Relaxed point defects in Cu2HgSnSe4 (I-42m)

Each is one defect in a periodic cell, named by the atoms that it adds and removes. Nearby atoms may have rearranged, and its site needn't be the most stable one. Unless it was free, the lattice is the bulk crystal's, which may come from another functional.

One Se vacancy (Cu12Hg6Se23Sn6), relaxed in r2SCAN:
47
Lattice="2.9321 -8.7962 -5.7412 2.9321 8.7962 -5.7412 11.7282 5.8641 0" pbc="T T T"
Se 10.292 1.583 -9.875
Se 16.095 7.393 -9.881
Se 13.286 4.414 -9.809
Cu 9.219 -0.287 -8.997
Cu 5.573 3.346 -8.996
Cu 5.897 -2.88 -8.541
Cu 11.76 3.028 -8.545
Cu 8.85 5.846 -8.547
Cu 14.711 5.899 -8.53
Se 7.343 -4.413 -7.354
Se 13.218 1.484 -7.378
Se 7.285 7.281 -7.393
Se 10.361 -1.474 -7.329
Se 4.661 -1.208 -7.327
Se 10.147 4.278 -7.28
Se 4.355 4.443 -7.32
Se 13.109 7.26 -7.338
Hg 8.284 2.397 -6.047
Sn 5.877 -5.855 -5.785
Hg 3.066 -2.751 -5.845
Sn 11.761 0.068 -5.766
Sn 6.224 0.338 -5.777
Sn 5.89 5.839 -5.757
Sn 11.641 5.784 -5.764
Hg 8.817 8.792 -5.789
Hg 2.903 2.81 -5.651
Sn 11.74 11.753 -5.714
Hg 8.746 -2.888 -5.645
Se 4.486 -4.371 -4.17
Se 10.265 1.461 -4.203
Se 7.347 4.393 -4.21
Se 13.149 4.425 -4.153
Se 7.267 -1.38 -4.068
Se 4.502 1.395 -4.093
Se 4.472 7.301 -4.141
Se 10.317 7.299 -4.128
Se 13.205 10.364 -4.092
Cu 2.933 -0.028 -2.914
Cu 8.839 0.03 -2.901
Cu 11.698 2.924 -2.922
Cu 5.911 2.963 -2.911
Cu 8.808 5.831 -2.926
Cu 11.746 8.835 -2.909
Se 1.532 1.519 -1.684
Se 7.409 1.536 -1.626
Se 10.229 4.358 -1.636
Hg 0.031 0.028 -0.043

In in place of one Sn atom (Cu24Hg12InSe48Sn11, charge -1), relaxed in r2SCAN:
96
Lattice="-8.7962 -8.7962 -5.7412 8.7962 -8.7962 -5.7412 5.8641 -5.8641 11.4823" pbc="T T T"
Hg 0.002 -17.589 -11.469
Cu 0.001 -14.661 -8.614
Se 1.42 -16.174 -7.398
Se -1.425 -13.155 -7.375
Se 4.439 -13.148 -7.364
Hg 2.881 -14.711 -5.781
In 0.001 -17.59 -5.74
Hg -2.873 -14.713 -5.701
Sn 0 -11.749 -5.742
Sn 5.864 -11.732 -5.746
Hg 2.934 -8.803 -5.745
Se 4.44 -16.165 -4.114
Se 1.425 -13.157 -4.111
Se 7.287 -13.157 -4.122
Se -1.42 -10.317 -4.118
Se 4.44 -10.313 -4.121
Se -4.436 -7.289 -4.125
Se 1.418 -7.289 -4.114
Se 7.281 -7.287 -4.103
Cu 2.94 -17.595 -2.878
Cu -0.01 -14.655 -2.868
Cu 5.857 -14.654 -2.871
Cu -2.939 -11.729 -2.871
Cu 2.936 -11.734 -2.874
Cu 8.793 -11.73 -2.87
Cu -5.864 -8.795 -2.873
Cu -0.002 -8.802 -2.873
Cu 5.854 -8.795 -2.868
Cu -2.941 -5.863 -2.867
Cu 2.933 -5.866 -2.877
Se 7.381 -10.208 -1.661
Se 4.363 -19.098 -1.617
Se 1.519 -16.076 -1.643
Se 7.384 -16.067 -1.633
Se -1.513 -13.23 -1.616
Se 4.357 -13.235 -1.617
Se -4.357 -10.222 -1.631
Se 1.52 -10.217 -1.63
Se -1.517 -7.385 -1.632
Se 4.356 -7.365 -1.628
Se 1.515 -4.353 -1.634
Hg 0.007 -17.585 -0.02
Hg 5.88 -17.584 -0.003
Sn 2.934 -14.66 -0.007
Sn 8.8 -14.643 -0.002
Hg 0 -11.719 0.003
Hg 5.923 -11.67 -0.045
Hg 11.673 -11.672 0.038
Sn -2.949 -8.797 -0.002
Sn 2.947 -8.797 -0.002
Hg -0.004 -5.867 -0.006
Sn 2.934 -2.933 0.002
Se 7.379 -19.103 1.622
Se 4.352 -16.084 1.626
Se 10.206 -16.076 1.633
Se 1.511 -13.244 1.628
Se 7.368 -13.238 1.624
Se -1.518 -10.211 1.63
Se 4.357 -10.226 1.626
Se 1.513 -7.381 1.622
Se 4.354 -4.358 1.619
Se 1.513 -1.517 1.633
Se 10.213 -10.213 1.658
Se 7.375 -7.383 1.662
Cu 2.932 -17.597 2.864
Cu 8.792 -17.593 2.873
Cu -0.002 -14.664 2.869
Cu 5.869 -14.667 2.862
Cu 11.729 -14.662 2.869
Cu -2.938 -11.729 2.871
Cu 2.937 -11.733 2.865
Cu 8.798 -11.734 2.864
Cu -0.001 -8.795 2.87
Cu 5.85 -8.794 2.874
Cu 2.928 -5.863 2.868
Se 1.424 -16.175 4.109
Se 7.277 -16.179 4.115
Se 10.307 -13.155 4.116
Se -1.419 -13.148 4.112
Se 4.457 -13.148 4.104
Se 1.426 -10.309 4.108
Se 7.283 -10.311 4.103
Se 4.434 -7.283 4.124
Se 1.429 -4.437 4.111
Hg 2.943 -14.656 5.734
Sn 0.004 -11.727 5.738
Sn 5.869 -11.722 5.739
Sn 11.736 -11.735 5.737
Hg 2.923 -8.787 5.749
Sn 5.857 -5.857 5.745
Se 4.439 -10.312 7.372
Se 10.307 -10.311 7.359
Se 7.285 -7.289 7.363
Se 4.437 -4.44 7.365
Cu 5.862 -8.796 8.609
Se 4.358 -7.374 9.857

One Cu vacancy (Cu11Hg6Se24Sn6), relaxed in r2SCAN:
47
Lattice="2.9321 -8.7962 -5.7412 2.9321 8.7962 -5.7412 11.7282 5.8641 0" pbc="T T T"
Se 10.214 1.5 -9.85
Se 13.223 4.337 -9.849
Se 16.073 7.445 -9.803
Cu 8.783 5.832 -8.664
Cu 14.663 5.879 -8.664
Cu 5.853 -2.925 -8.621
Cu 8.763 0.022 -8.555
Cu 11.713 2.919 -8.583
Se 7.294 -4.44 -7.383
Se 4.415 -1.431 -7.359
Se 10.3 -1.421 -7.373
Se 7.203 1.431 -7.414
Se 4.515 4.44 -7.422
Se 10.29 4.439 -7.35
Se 7.299 7.281 -7.37
Se 13.162 7.293 -7.361
Se 13.151 1.42 -7.335
Sn 5.889 -0.006 -5.766
Hg 8.717 2.851 -5.797
Hg 3.012 3.004 -5.81
Sn 5.816 5.876 -5.761
Sn 5.865 -5.831 -5.724
Hg 3.017 -3.001 -5.676
Hg 8.794 -2.93 -5.742
Hg 14.585 -2.846 -5.676
Sn 11.722 -0.024 -5.714
Sn 11.74 5.857 -5.742
Hg 8.787 8.797 -5.739
Sn 11.735 11.731 -5.741
Se 4.438 -4.522 -4.064
Se 7.293 -1.422 -4.105
Se 4.439 1.415 -4.141
Se 10.304 1.458 -4.123
Se 13.159 4.429 -4.119
Se 7.284 4.459 -4.147
Se 4.427 7.313 -4.119
Se 10.316 7.292 -4.114
Se 13.157 10.285 -4.127
Cu 2.939 -0.008 -2.876
Cu 8.816 0.013 -2.873
Cu 5.868 2.933 -2.908
Cu 8.797 5.866 -2.881
Cu 11.753 2.929 -2.812
Cu 11.737 8.793 -2.841
Se 1.525 1.502 -1.605
Se 7.371 1.516 -1.631
Se 10.226 4.375 -1.615
